Relaxed structures from a DFT study of S at the Σ9 (114)[1-10] symmetric tilt grain boundary in fcc Cu

They can include metastable forms and reference structures, such as a clean host or a free molecule. Learned potentials proposed many of the starting structures, and made any amorphous part.

A periodic cell (Cu215S), relaxed in r2SCAN with the first 32 atoms held:
216
Lattice="10.1135 0 0 5.0567 10.727 0 0 0 22.9923" pbc="T T T"
Cu 5.689 7.987 0.037
Cu 8.217 7.987 0.037
Cu 10.745 7.987 0.037
Cu 13.273 7.987 0.037
Cu 3.16 4.641 0.603
Cu 5.689 4.641 0.603
Cu 8.217 4.641 0.603
Cu 10.745 4.641 0.603
Cu 0.632 0.581 1.017
Cu 3.16 0.581 1.017
Cu 5.689 0.581 1.017
Cu 8.217 0.581 1.017
Cu 4.425 6.601 1.585
Cu 6.953 6.601 1.585
Cu 9.481 6.601 1.585
Cu 12.009 6.601 1.585
Cu 0.632 1.237 21.408
Cu 3.16 1.237 21.408
Cu 5.689 1.237 21.408
Cu 8.217 1.237 21.408
Cu 4.425 5.945 21.976
Cu 6.953 5.945 21.976
Cu 9.481 5.945 21.976
Cu 12.009 5.945 21.976
Cu 6.953 10.004 22.389
Cu 9.481 10.004 22.389
Cu 12.009 10.004 22.389
Cu 14.538 10.004 22.389
Cu 1.896 2.623 22.955
Cu 4.425 2.623 22.955
Cu 6.953 2.623 22.955
Cu 9.481 2.623 22.955
Cu 4.424 9.211 2.012
Cu 6.951 9.212 2.014
Cu 9.479 9.208 2.012
Cu 12.01 9.207 2.011
Cu 3.161 2.745 2.145
Cu 5.691 2.745 2.146
Cu 8.221 2.745 2.146
Cu 10.748 2.744 2.145
Cu 3.162 5.032 3.025
Cu 5.693 5.032 3.025
Cu 8.222 5.031 3.026
Cu 10.748 5.029 3.024
Cu 1.896 0.831 3.159
Cu 4.424 0.832 3.157
Cu 6.956 0.832 3.156
Cu 9.484 0.831 3.158
Cu 5.689 7.466 3.573
Cu 8.216 7.464 3.574
Cu 10.745 7.457 3.577
Cu 13.274 7.465 3.572
Cu 1.899 3.256 4.225
Cu 4.426 3.259 4.223
Cu 6.958 3.258 4.223
Cu 9.485 3.257 4.225
Cu 5.692 9.757 4.311
Cu 8.217 9.758 4.306
Cu 10.749 9.752 4.287
Cu 13.28 9.758 4.305
Cu 4.426 5.729 5.038
Cu 6.96 5.729 5.038
Cu 9.486 5.724 5.042
Cu 12.014 5.724 5.043
Cu 3.162 1.403 5.247
Cu 5.694 1.404 5.238
Cu 8.225 1.402 5.246
Cu 10.75 1.404 5.247
Cu 4.429 8.037 5.741
Cu 6.959 8.038 5.742
Cu 9.487 8.035 5.74
Cu 12.016 8.034 5.739
Cu 3.165 3.948 6.25
Cu 10.752 3.945 6.247
Cu 5.695 3.954 6.243
Cu 8.225 3.949 6.251
Cu 9.496 10.347 6.43
Cu 12.007 10.347 6.429
Cu 14.548 10.35 6.46
Cu 6.955 10.35 6.46
Cu 3.163 6.316 7.189
Cu 5.696 6.323 7.173
Cu 8.23 6.318 7.191
Cu 10.753 6.315 7.188
Cu 1.903 2.089 7.278
Cu 4.438 2.098 7.262
Cu 6.956 2.098 7.262
Cu 9.49 2.089 7.279
Cu 5.699 8.606 7.909
Cu 8.233 8.614 7.899
Cu 10.756 8.611 7.906
Cu 13.277 8.613 7.899
Cu 4.438 4.532 8.336
Cu 6.956 4.532 8.336
Cu 9.494 4.511 8.346
Cu 12.015 4.51 8.345
Cu 3.193 0.314 8.444
Cu 8.199 0.313 8.443
Cu 0.641 0.306 8.487
Cu 5.697 0.317 8.46
Cu 3.191 2.616 9.337
Cu 5.697 2.609 9.347
Cu 8.201 2.616 9.337
Cu 10.754 2.609 9.361
Cu 4.431 6.859 9.479
Cu 6.968 6.86 9.48
Cu 9.495 6.866 9.482
Cu 12.016 6.865 9.482
Cu 6.987 9.428 9.88
Cu 14.524 9.425 9.878
Cu 9.496 9.467 9.903
Cu 12.013 9.465 9.903
Cu 3.163 4.762 10.485
Cu 5.698 4.773 10.485
Cu 8.233 4.762 10.486
Cu 10.755 4.762 10.495
S 0.635 0.711 10.914
Cu 3.224 0.705 10.869
Cu 5.698 0.71 10.889
Cu 8.171 0.703 10.87
Cu 5.698 8.045 11.443
Cu 4.436 2.732 11.536
Cu 6.958 2.731 11.536
Cu 8.228 8.094 11.468
Cu 10.755 8.086 11.461
Cu 13.281 8.093 11.468
Cu 1.918 2.709 11.552
Cu 9.475 2.71 11.552
Cu 4.424 6.065 12.107
Cu 6.973 6.066 12.107
Cu 9.492 6.076 12.104
Cu 12.018 6.075 12.105
Cu 9.493 10.136 12.516
Cu 12.012 10.135 12.517
Cu 6.958 10.174 12.498
Cu 14.546 10.17 12.499
Cu 3.163 4.107 13.088
Cu 5.697 4.119 13.087
Cu 8.23 4.108 13.087
Cu 10.753 4.114 13.091
Cu 3.181 1.522 13.541
Cu 5.697 1.514 13.52
Cu 8.215 1.521 13.538
Cu 4.439 7.995 13.628
Cu 6.957 7.998 13.628
Cu 9.492 7.977 13.646
Cu 12.017 7.976 13.646
Cu 10.755 1.561 13.662
Cu 4.428 5.697 14.521
Cu 6.964 5.697 14.52
Cu 9.489 5.695 14.528
Cu 12.016 5.694 14.528
Cu 8.218 9.901 14.646
Cu 13.287 9.9 14.646
Cu 5.697 9.906 14.655
Cu 10.752 9.892 14.66
Cu 1.914 3.271 15.097
Cu 4.439 3.268 15.087
Cu 6.956 3.267 15.087
Cu 9.481 3.271 15.097
Cu 5.695 7.468 15.713
Cu 8.221 7.473 15.717
Cu 10.752 7.47 15.725
Cu 13.284 7.471 15.718
Cu 1.91 0.966 15.828
Cu 4.434 0.969 15.812
Cu 6.954 0.969 15.813
Cu 9.477 0.966 15.828
Cu 3.167 4.997 16.545
Cu 5.694 5.001 16.543
Cu 8.221 4.998 16.544
Cu 10.75 4.997 16.545
Cu 4.43 9.319 16.747
Cu 6.955 9.319 16.747
Cu 9.481 9.325 16.742
Cu 12.018 9.325 16.742
Cu 3.167 2.685 17.256
Cu 5.693 2.688 17.254
Cu 8.218 2.685 17.256
Cu 10.749 2.687 17.259
Cu 4.428 6.776 17.743
Cu 6.956 6.776 17.743
Cu 9.483 6.776 17.744
Cu 12.014 6.775 17.744
Cu 0.633 0.373 17.957
Cu 3.162 0.371 17.956
Cu 5.69 0.374 17.956
Cu 8.217 0.371 17.957
Cu 4.426 4.402 18.69
Cu 6.954 4.402 18.69
Cu 9.482 4.402 18.692
Cu 12.012 4.402 18.691
Cu 5.69 8.625 18.77
Cu 8.218 8.626 18.77
Cu 10.746 8.63 18.764
Cu 13.274 8.627 18.771
Cu 1.897 2.107 19.422
Cu 4.425 2.107 19.42
Cu 6.953 2.107 19.421
Cu 9.481 2.107 19.423
Cu 3.161 6.201 19.835
Cu 5.69 6.202 19.833
Cu 8.217 6.202 19.834
Cu 10.746 6.202 19.833
Cu 6.952 10.398 19.968
Cu 9.481 10.399 19.968
Cu 12.009 10.399 19.969
Cu 14.538 10.397 19.968
Cu 4.425 8.11 20.848
Cu 6.952 8.111 20.849
Cu 9.483 8.111 20.846
Cu 12.009 8.11 20.846
Cu 5.689 3.849 20.981
Cu 3.16 3.851 20.982
Cu 8.217 3.852 20.983
Cu 10.745 3.85 20.981

A periodic cell (Cu215S), relaxed in r2SCAN with the first 32 atoms held:
216
Lattice="10.1135 0 0 5.0567 10.727 0 0 0 22.9923" pbc="T T T"
Cu 5.689 7.987 0.037
Cu 8.217 7.987 0.037
Cu 10.745 7.987 0.037
Cu 13.273 7.987 0.037
Cu 3.16 4.641 0.603
Cu 5.689 4.641 0.603
Cu 8.217 4.641 0.603
Cu 10.745 4.641 0.603
Cu 0.632 0.581 1.017
Cu 3.16 0.581 1.017
Cu 5.689 0.581 1.017
Cu 8.217 0.581 1.017
Cu 4.425 6.601 1.585
Cu 6.953 6.601 1.585
Cu 9.481 6.601 1.585
Cu 12.009 6.601 1.585
Cu 0.632 1.237 21.408
Cu 3.16 1.237 21.408
Cu 5.689 1.237 21.408
Cu 8.217 1.237 21.408
Cu 4.425 5.945 21.976
Cu 6.953 5.945 21.976
Cu 9.481 5.945 21.976
Cu 12.009 5.945 21.976
Cu 6.953 10.004 22.389
Cu 9.481 10.004 22.389
Cu 12.009 10.004 22.389
Cu 14.538 10.004 22.389
Cu 1.896 2.623 22.955
Cu 4.425 2.623 22.955
Cu 6.953 2.623 22.955
Cu 9.481 2.623 22.955
Cu 4.427 9.215 2.01
Cu 6.955 9.216 2.011
Cu 9.483 9.214 2.012
Cu 12.012 9.215 2.012
Cu 3.164 2.748 2.14
Cu 5.69 2.747 2.146
Cu 8.216 2.747 2.14
Cu 10.747 2.747 2.139
Cu 3.163 5.035 3.022
Cu 5.689 5.035 3.02
Cu 8.216 5.035 3.022
Cu 10.746 5.035 3.022
Cu 1.897 0.844 3.161
Cu 4.424 0.841 3.161
Cu 6.956 0.841 3.161
Cu 9.483 0.844 3.161
Cu 5.688 7.475 3.567
Cu 8.215 7.474 3.568
Cu 10.746 7.473 3.568
Cu 13.276 7.473 3.57
Cu 1.898 3.261 4.212
Cu 4.426 3.266 4.22
Cu 6.956 3.266 4.22
Cu 9.484 3.261 4.211
Cu 5.693 9.77 4.3
Cu 8.217 9.77 4.299
Cu 10.749 9.769 4.299
Cu 13.281 9.77 4.301
Cu 4.433 5.741 5.032
Cu 6.952 5.741 5.031
Cu 9.48 5.739 5.027
Cu 12.019 5.738 5.028
Cu 5.693 1.419 5.247
Cu 3.16 1.421 5.257
Cu 8.227 1.421 5.256
Cu 10.75 1.419 5.259
Cu 4.433 8.054 5.733
Cu 6.952 8.054 5.734
Cu 9.479 8.057 5.726
Cu 12.02 8.056 5.727
Cu 3.168 3.957 6.235
Cu 5.694 3.962 6.242
Cu 8.221 3.958 6.235
Cu 10.751 3.958 6.225
Cu 9.486 10.368 6.44
Cu 12.016 10.368 6.44
Cu 6.956 10.366 6.451
Cu 14.548 10.366 6.45
Cu 10.751 6.347 7.127
Cu 3.178 6.334 7.166
Cu 5.696 6.336 7.184
Cu 8.213 6.333 7.166
Cu 1.897 2.121 7.299
Cu 4.432 2.111 7.277
Cu 6.959 2.111 7.276
Cu 9.495 2.122 7.299
Cu 5.696 8.637 7.904
Cu 8.219 8.624 7.896
Cu 10.752 8.646 7.879
Cu 13.287 8.626 7.894
Cu 4.434 4.522 8.336
Cu 6.958 4.52 8.336
Cu 9.458 4.518 8.294
Cu 12.049 4.517 8.292
Cu 3.167 0.32 8.456
Cu 5.695 0.339 8.464
Cu 8.223 0.321 8.455
Cu 0.638 0.359 8.482
Cu 3.173 2.583 9.374
Cu 5.694 2.611 9.364
Cu 8.218 2.583 9.374
Cu 10.753 2.678 9.444
Cu 9.454 6.975 9.423
Cu 12.053 6.979 9.419
Cu 4.438 6.866 9.481
Cu 6.954 6.866 9.482
Cu 6.957 9.467 9.899
Cu 9.49 9.481 9.895
Cu 12.015 9.481 9.894
Cu 14.546 9.466 9.898
S 10.763 5.128 10.208
Cu 3.197 4.725 10.502
Cu 8.192 4.724 10.502
Cu 5.694 4.772 10.488
Cu 0.637 0.688 10.885
Cu 3.174 0.674 10.881
Cu 5.694 0.696 10.893
Cu 8.214 0.675 10.881
Cu 5.695 8.101 11.467
Cu 8.225 8.105 11.468
Cu 13.278 8.107 11.469
Cu 10.752 8.161 11.496
Cu 1.923 2.617 11.629
Cu 9.467 2.619 11.628
Cu 4.43 2.701 11.553
Cu 6.959 2.7 11.554
Cu 4.424 6.081 12.101
Cu 6.969 6.079 12.099
Cu 9.504 6.053 12.082
Cu 12 6.056 12.086
Cu 6.957 10.138 12.526
Cu 14.542 10.139 12.526
Cu 9.481 10.154 12.538
Cu 12.018 10.155 12.538
Cu 3.168 4.106 13.087
Cu 5.694 4.113 13.083
Cu 8.223 4.105 13.085
Cu 10.753 4.057 13.135
Cu 5.693 1.511 13.527
Cu 3.177 1.491 13.563
Cu 8.21 1.49 13.561
Cu 10.751 1.478 13.561
Cu 4.436 7.967 13.648
Cu 6.956 7.966 13.646
Cu 9.485 7.955 13.632
Cu 12.019 7.956 13.634
Cu 4.434 5.678 14.527
Cu 6.956 5.678 14.525
Cu 9.489 5.675 14.51
Cu 12.016 5.675 14.511
Cu 5.693 9.875 14.669
Cu 8.221 9.867 14.668
Cu 10.75 9.867 14.666
Cu 13.279 9.866 14.669
Cu 1.915 3.243 15.097
Cu 4.438 3.25 15.088
Cu 6.954 3.249 15.087
Cu 9.477 3.242 15.096
Cu 5.695 7.454 15.725
Cu 8.224 7.452 15.72
Cu 10.75 7.451 15.72
Cu 13.277 7.452 15.721
Cu 1.901 0.946 15.824
Cu 6.953 0.949 15.813
Cu 9.482 0.945 15.823
Cu 4.43 0.95 15.815
Cu 3.163 4.986 16.539
Cu 5.694 4.985 16.549
Cu 8.223 4.986 16.539
Cu 10.75 4.985 16.538
Cu 4.426 9.303 16.758
Cu 6.954 9.303 16.758
Cu 9.483 9.303 16.754
Cu 12.011 9.303 16.753
Cu 3.166 2.673 17.256
Cu 5.692 2.672 17.255
Cu 8.219 2.674 17.254
Cu 10.75 2.672 17.252
Cu 4.426 6.764 17.747
Cu 6.956 6.765 17.748
Cu 9.484 6.764 17.746
Cu 12.01 6.763 17.746
Cu 0.631 0.361 17.961
Cu 3.162 0.361 17.956
Cu 5.688 0.36 17.955
Cu 8.215 0.36 17.956
Cu 4.425 4.393 18.689
Cu 6.956 4.393 18.69
Cu 9.484 4.393 18.687
Cu 12.011 4.393 18.688
Cu 5.686 8.615 18.778
Cu 8.216 8.616 18.776
Cu 10.744 8.617 18.775
Cu 13.27 8.615 18.775
Cu 1.896 2.1 19.42
Cu 4.426 2.098 19.418
Cu 6.954 2.098 19.418
Cu 9.482 2.101 19.419
Cu 3.16 6.193 19.835
Cu 5.69 6.194 19.836
Cu 8.218 6.193 19.835
Cu 10.746 6.195 19.834
Cu 6.952 10.393 19.97
Cu 9.479 10.393 19.971
Cu 12.006 10.393 19.97
Cu 14.533 10.393 19.97
Cu 4.421 8.106 20.851
Cu 6.952 8.106 20.851
Cu 9.48 8.107 20.851
Cu 12.008 8.107 20.851
Cu 3.162 3.846 20.983
Cu 5.691 3.846 20.977
Cu 8.22 3.846 20.982
Cu 10.747 3.848 20.982

A periodic cell (Cu215S), relaxed in r2SCAN with the first 32 atoms held:
216
Lattice="10.1135 0 0 5.0567 10.727 0 0 0 22.9923" pbc="T T T"
Cu 5.689 7.987 0.037
Cu 8.217 7.987 0.037
Cu 10.745 7.987 0.037
Cu 13.273 7.987 0.037
Cu 3.16 4.641 0.603
Cu 5.689 4.641 0.603
Cu 8.217 4.641 0.603
Cu 10.745 4.641 0.603
Cu 0.632 0.581 1.017
Cu 3.16 0.581 1.017
Cu 5.689 0.581 1.017
Cu 8.217 0.581 1.017
Cu 4.425 6.601 1.585
Cu 6.953 6.601 1.585
Cu 9.481 6.601 1.585
Cu 12.009 6.601 1.585
Cu 0.632 1.237 21.408
Cu 3.16 1.237 21.408
Cu 5.689 1.237 21.408
Cu 8.217 1.237 21.408
Cu 4.425 5.945 21.976
Cu 6.953 5.945 21.976
Cu 9.481 5.945 21.976
Cu 12.009 5.945 21.976
Cu 6.953 10.004 22.389
Cu 9.481 10.004 22.389
Cu 12.009 10.004 22.389
Cu 14.538 10.004 22.389
Cu 1.896 2.623 22.955
Cu 4.425 2.623 22.955
Cu 6.953 2.623 22.955
Cu 9.481 2.623 22.955
Cu 4.425 9.208 2.01
Cu 6.952 9.207 2.014
Cu 9.48 9.209 2.008
Cu 12.009 9.21 2.012
Cu 3.163 2.744 2.144
Cu 5.691 2.745 2.144
Cu 8.218 2.745 2.144
Cu 10.747 2.744 2.144
Cu 3.164 5.03 3.024
Cu 5.692 5.031 3.025
Cu 8.217 5.032 3.025
Cu 10.746 5.03 3.024
Cu 1.897 0.832 3.158
Cu 4.426 0.832 3.157
Cu 6.955 0.835 3.16
Cu 9.484 0.832 3.158
Cu 5.687 7.463 3.578
Cu 8.219 7.463 3.576
Cu 10.746 7.46 3.575
Cu 13.272 7.459 3.576
Cu 1.899 3.255 4.22
Cu 4.429 3.258 4.221
Cu 6.956 3.259 4.226
Cu 9.483 3.258 4.221
Cu 5.693 9.756 4.301
Cu 8.22 9.756 4.299
Cu 10.747 9.755 4.294
Cu 13.279 9.755 4.294
Cu 4.43 5.726 5.042
Cu 6.958 5.727 5.043
Cu 9.484 5.725 5.041
Cu 12.013 5.72 5.04
Cu 3.167 1.405 5.245
Cu 5.692 1.407 5.245
Cu 8.224 1.407 5.245
Cu 10.749 1.405 5.246
Cu 4.427 8.035 5.745
Cu 6.958 8.036 5.74
Cu 9.489 8.035 5.745
Cu 12.016 8.035 5.74
Cu 3.171 3.944 6.246
Cu 5.696 3.949 6.25
Cu 8.222 3.948 6.25
Cu 10.748 3.942 6.244
Cu 9.488 10.345 6.441
Cu 14.544 10.346 6.442
Cu 6.96 10.351 6.437
Cu 12.016 10.355 6.425
Cu 3.167 6.308 7.188
Cu 5.698 6.316 7.19
Cu 8.224 6.315 7.191
Cu 10.753 6.306 7.188
Cu 1.904 2.094 7.269
Cu 4.433 2.094 7.275
Cu 6.96 2.094 7.275
Cu 9.487 2.094 7.275
Cu 5.705 8.61 7.904
Cu 8.22 8.608 7.904
Cu 10.739 8.596 7.897
Cu 13.3 8.598 7.898
Cu 4.436 4.51 8.344
Cu 6.962 4.52 8.347
Cu 9.487 4.509 8.344
Cu 12.017 4.491 8.332
Cu 0.646 0.318 8.457
Cu 3.16 0.318 8.458
Cu 5.675 0.328 8.454
Cu 8.244 0.327 8.455
Cu 3.167 2.594 9.357
Cu 5.699 2.599 9.363
Cu 8.219 2.599 9.363
Cu 10.751 2.592 9.357
Cu 12.021 6.749 9.477
Cu 4.451 6.849 9.491
Cu 9.473 6.844 9.493
Cu 6.961 6.867 9.492
S 12.015 9.422 9.822
Cu 4.485 9.477 9.897
Cu 6.962 9.477 9.902
Cu 9.438 9.477 9.899
Cu 3.174 4.749 10.493
Cu 10.752 4.747 10.493
Cu 5.702 4.759 10.496
Cu 8.223 4.757 10.497
Cu 0.638 0.701 10.894
Cu 3.165 0.701 10.894
Cu 5.688 0.698 10.912
Cu 8.23 0.697 10.911
Cu 1.903 2.712 11.546
Cu 4.43 2.714 11.542
Cu 9.488 2.713 11.544
Cu 5.699 8.121 11.477
Cu 8.224 8.119 11.476
Cu 10.757 8.151 11.465
Cu 13.28 8.152 11.465
Cu 6.959 2.705 11.556
Cu 4.421 6.11 12.079
Cu 6.962 6.098 12.093
Cu 9.504 6.109 12.08
Cu 12.019 6.106 12.08
Cu 6.959 10.159 12.538
Cu 9.483 10.162 12.549
Cu 12.016 10.242 12.647
Cu 14.549 10.165 12.552
Cu 3.166 4.13 13.07
Cu 5.691 4.141 13.068
Cu 8.226 4.141 13.068
Cu 10.751 4.13 13.071
Cu 3.163 1.52 13.529
Cu 5.685 1.538 13.537
Cu 8.236 1.538 13.537
Cu 10.759 1.521 13.531
Cu 4.425 7.989 13.641
Cu 6.96 7.986 13.649
Cu 9.498 7.987 13.64
Cu 12.019 8.001 13.643
Cu 4.429 5.701 14.511
Cu 6.958 5.699 14.518
Cu 9.486 5.699 14.512
Cu 12.015 5.7 14.507
Cu 5.7 9.891 14.681
Cu 8.218 9.891 14.68
Cu 10.738 9.887 14.699
Cu 13.293 9.887 14.7
Cu 1.901 3.27 15.073
Cu 4.429 3.269 15.069
Cu 6.959 3.27 15.068
Cu 9.487 3.267 15.069
Cu 5.691 7.47 15.72
Cu 8.226 7.47 15.719
Cu 10.753 7.465 15.725
Cu 13.278 7.466 15.724
Cu 1.901 0.974 15.815
Cu 4.424 0.974 15.815
Cu 6.957 0.974 15.812
Cu 9.489 0.974 15.815
Cu 3.165 5 16.532
Cu 5.692 4.999 16.535
Cu 8.221 4.998 16.535
Cu 10.748 4.999 16.532
Cu 4.43 9.316 16.765
Cu 6.956 9.318 16.764
Cu 9.482 9.316 16.765
Cu 12.012 9.317 16.764
Cu 3.162 2.69 17.246
Cu 5.69 2.69 17.245
Cu 8.218 2.689 17.245
Cu 10.747 2.69 17.246
Cu 4.427 6.773 17.748
Cu 6.955 6.775 17.741
Cu 9.483 6.773 17.748
Cu 12.012 6.77 17.747
Cu 0.633 0.377 17.955
Cu 3.161 0.378 17.955
Cu 5.69 0.377 17.953
Cu 8.218 0.377 17.954
Cu 4.425 4.402 18.684
Cu 6.954 4.402 18.683
Cu 9.483 4.402 18.685
Cu 12.011 4.402 18.682
Cu 5.689 8.623 18.779
Cu 8.217 8.623 18.78
Cu 10.746 8.621 18.778
Cu 13.273 8.622 18.778
Cu 1.895 2.108 19.417
Cu 4.424 2.109 19.419
Cu 6.952 2.109 19.417
Cu 9.479 2.108 19.418
Cu 3.16 6.198 19.836
Cu 5.69 6.198 19.834
Cu 8.216 6.199 19.834
Cu 10.746 6.198 19.836
Cu 6.953 10.4 19.968
Cu 9.482 10.399 19.967
Cu 12.009 10.4 19.966
Cu 14.538 10.399 19.967
Cu 4.423 8.109 20.851
Cu 6.951 8.109 20.851
Cu 9.48 8.109 20.852
Cu 12.008 8.111 20.851
Cu 3.16 3.849 20.979
Cu 8.217 3.849 20.98
Cu 10.746 3.848 20.979
Cu 5.688 3.85 20.979

A periodic cell (Cu215S), relaxed in r2SCAN with the first 32 atoms held:
216
Lattice="10.1135 0 0 5.0567 10.727 0 0 0 22.9923" pbc="T T T"
Cu 5.689 7.987 0.037
Cu 8.217 7.987 0.037
Cu 10.745 7.987 0.037
Cu 13.273 7.987 0.037
Cu 3.16 4.641 0.603
Cu 5.689 4.641 0.603
Cu 8.217 4.641 0.603
Cu 10.745 4.641 0.603
Cu 0.632 0.581 1.017
Cu 3.16 0.581 1.017
Cu 5.689 0.581 1.017
Cu 8.217 0.581 1.017
Cu 4.425 6.601 1.585
Cu 6.953 6.601 1.585
Cu 9.481 6.601 1.585
Cu 12.009 6.601 1.585
Cu 0.632 1.237 21.408
Cu 3.16 1.237 21.408
Cu 5.689 1.237 21.408
Cu 8.217 1.237 21.408
Cu 4.425 5.945 21.976
Cu 6.953 5.945 21.976
Cu 9.481 5.945 21.976
Cu 12.009 5.945 21.976
Cu 6.953 10.004 22.389
Cu 9.481 10.004 22.389
Cu 12.009 10.004 22.389
Cu 14.538 10.004 22.389
Cu 1.896 2.623 22.955
Cu 4.425 2.623 22.955
Cu 6.953 2.623 22.955
Cu 9.481 2.623 22.955
Cu 4.426 9.21 2.015
Cu 6.952 9.21 2.016
Cu 9.48 9.212 2.016
Cu 12.012 9.212 2.015
Cu 3.163 2.746 2.146
Cu 5.692 2.746 2.143
Cu 8.22 2.746 2.146
Cu 10.749 2.746 2.148
Cu 3.163 5.035 3.024
Cu 5.692 5.034 3.024
Cu 8.22 5.036 3.024
Cu 10.748 5.037 3.027
Cu 1.901 0.831 3.151
Cu 4.428 0.835 3.158
Cu 6.954 0.835 3.157
Cu 9.481 0.831 3.151
Cu 5.689 7.468 3.577
Cu 8.218 7.469 3.577
Cu 10.747 7.47 3.575
Cu 13.274 7.468 3.575
Cu 1.902 3.268 4.223
Cu 4.428 3.261 4.22
Cu 6.956 3.262 4.22
Cu 9.481 3.268 4.223
Cu 5.693 9.763 4.316
Cu 8.219 9.762 4.312
Cu 10.749 9.762 4.302
Cu 13.279 9.762 4.311
Cu 4.428 5.734 5.037
Cu 6.961 5.736 5.038
Cu 9.488 5.739 5.042
Cu 12.015 5.737 5.042
Cu 3.163 1.408 5.244
Cu 5.694 1.413 5.242
Cu 8.223 1.406 5.243
Cu 10.749 1.417 5.215
Cu 9.489 8.047 5.747
Cu 12.013 8.046 5.747
Cu 4.426 8.044 5.751
Cu 6.961 8.046 5.751
Cu 3.168 3.959 6.245
Cu 5.695 3.96 6.242
Cu 8.221 3.961 6.245
Cu 10.752 3.957 6.246
Cu 9.494 10.359 6.448
Cu 12.008 10.357 6.447
Cu 6.974 10.354 6.456
Cu 14.531 10.353 6.456
Cu 3.165 6.322 7.186
Cu 5.696 6.326 7.176
Cu 8.228 6.324 7.187
Cu 10.753 6.331 7.192
Cu 1.921 2.119 7.262
Cu 4.436 2.107 7.27
Cu 6.954 2.107 7.27
Cu 9.466 2.121 7.261
Cu 5.698 8.582 7.929
Cu 8.248 8.608 7.925
Cu 10.752 8.623 7.925
Cu 13.257 8.604 7.925
Cu 4.436 4.533 8.335
Cu 6.955 4.534 8.335
Cu 9.487 4.522 8.339
Cu 12.017 4.522 8.34
S 0.637 0.327 8.448
Cu 3.218 0.333 8.48
Cu 5.696 0.328 8.476
Cu 8.173 0.332 8.48
Cu 10.748 2.612 9.348
Cu 3.19 2.633 9.365
Cu 5.694 2.618 9.357
Cu 8.197 2.632 9.364
Cu 4.431 6.882 9.482
Cu 6.962 6.884 9.481
Cu 9.495 6.871 9.487
Cu 12.011 6.87 9.489
Cu 6.98 9.482 9.923
Cu 9.494 9.486 9.927
Cu 12.013 9.484 9.927
Cu 14.527 9.48 9.922
Cu 3.171 4.797 10.48
Cu 5.696 4.786 10.48
Cu 8.221 4.796 10.478
Cu 10.753 4.761 10.486
Cu 0.638 0.714 10.914
Cu 3.187 0.727 10.921
Cu 5.696 0.726 10.908
Cu 8.204 0.726 10.919
Cu 1.907 2.738 11.533
Cu 4.435 2.749 11.543
Cu 6.954 2.749 11.542
Cu 9.483 2.738 11.532
Cu 5.697 8.098 11.46
Cu 8.223 8.097 11.467
Cu 10.752 8.094 11.468
Cu 13.283 8.095 11.465
Cu 4.434 6.079 12.11
Cu 6.958 6.079 12.108
Cu 9.49 6.078 12.101
Cu 12.015 6.078 12.102
Cu 6.962 10.14 12.518
Cu 9.494 10.134 12.525
Cu 12.007 10.133 12.525
Cu 14.54 10.138 12.518
Cu 3.164 4.123 13.089
Cu 5.695 4.124 13.095
Cu 8.226 4.122 13.088
Cu 10.751 4.123 13.085
Cu 3.168 1.513 13.519
Cu 5.695 1.51 13.516
Cu 8.22 1.511 13.519
Cu 10.751 1.512 13.508
Cu 4.434 7.973 13.649
Cu 6.959 7.974 13.649
Cu 9.486 7.971 13.647
Cu 12.021 7.97 13.646
Cu 4.43 5.688 14.532
Cu 6.961 5.689 14.532
Cu 9.488 5.688 14.53
Cu 12.016 5.688 14.53
Cu 5.694 9.887 14.66
Cu 8.223 9.887 14.66
Cu 10.75 9.883 14.668
Cu 13.279 9.887 14.66
Cu 1.901 3.255 15.075
Cu 4.431 3.255 15.08
Cu 6.96 3.255 15.081
Cu 9.488 3.254 15.076
Cu 5.695 7.462 15.727
Cu 8.222 7.463 15.728
Cu 10.751 7.464 15.723
Cu 13.28 7.463 15.728
Cu 1.899 0.961 15.803
Cu 4.429 0.961 15.809
Cu 6.955 0.961 15.809
Cu 9.486 0.961 15.803
Cu 3.163 4.987 16.545
Cu 5.693 4.989 16.546
Cu 8.223 4.988 16.544
Cu 10.75 4.989 16.544
Cu 4.427 9.317 16.749
Cu 6.955 9.317 16.749
Cu 9.483 9.316 16.751
Cu 12.013 9.316 16.751
Cu 3.162 2.677 17.246
Cu 5.691 2.678 17.248
Cu 8.222 2.678 17.246
Cu 10.749 2.679 17.247
Cu 4.427 6.766 17.749
Cu 6.956 6.766 17.749
Cu 9.485 6.768 17.746
Cu 12.012 6.768 17.747
Cu 3.161 0.368 17.95
Cu 0.633 0.369 17.95
Cu 5.69 0.368 17.955
Cu 8.219 0.368 17.951
Cu 4.425 4.394 18.689
Cu 6.955 4.394 18.689
Cu 9.482 4.395 18.689
Cu 12.011 4.395 18.689
Cu 5.69 8.621 18.769
Cu 8.217 8.621 18.772
Cu 10.746 8.622 18.771
Cu 13.275 8.621 18.772
Cu 1.896 2.103 19.418
Cu 4.424 2.102 19.416
Cu 6.954 2.102 19.416
Cu 9.481 2.102 19.417
Cu 3.16 6.196 19.836
Cu 5.69 6.194 19.836
Cu 8.218 6.196 19.835
Cu 10.746 6.196 19.835
Cu 6.952 10.397 19.966
Cu 9.48 10.396 19.967
Cu 12.011 10.396 19.968
Cu 14.539 10.396 19.966
Cu 4.425 8.108 20.849
Cu 6.952 8.109 20.848
Cu 9.481 8.109 20.848
Cu 12.009 8.109 20.848
Cu 3.159 3.847 20.98
Cu 5.686 3.845 20.98
Cu 8.214 3.849 20.981
Cu 10.744 3.847 20.979
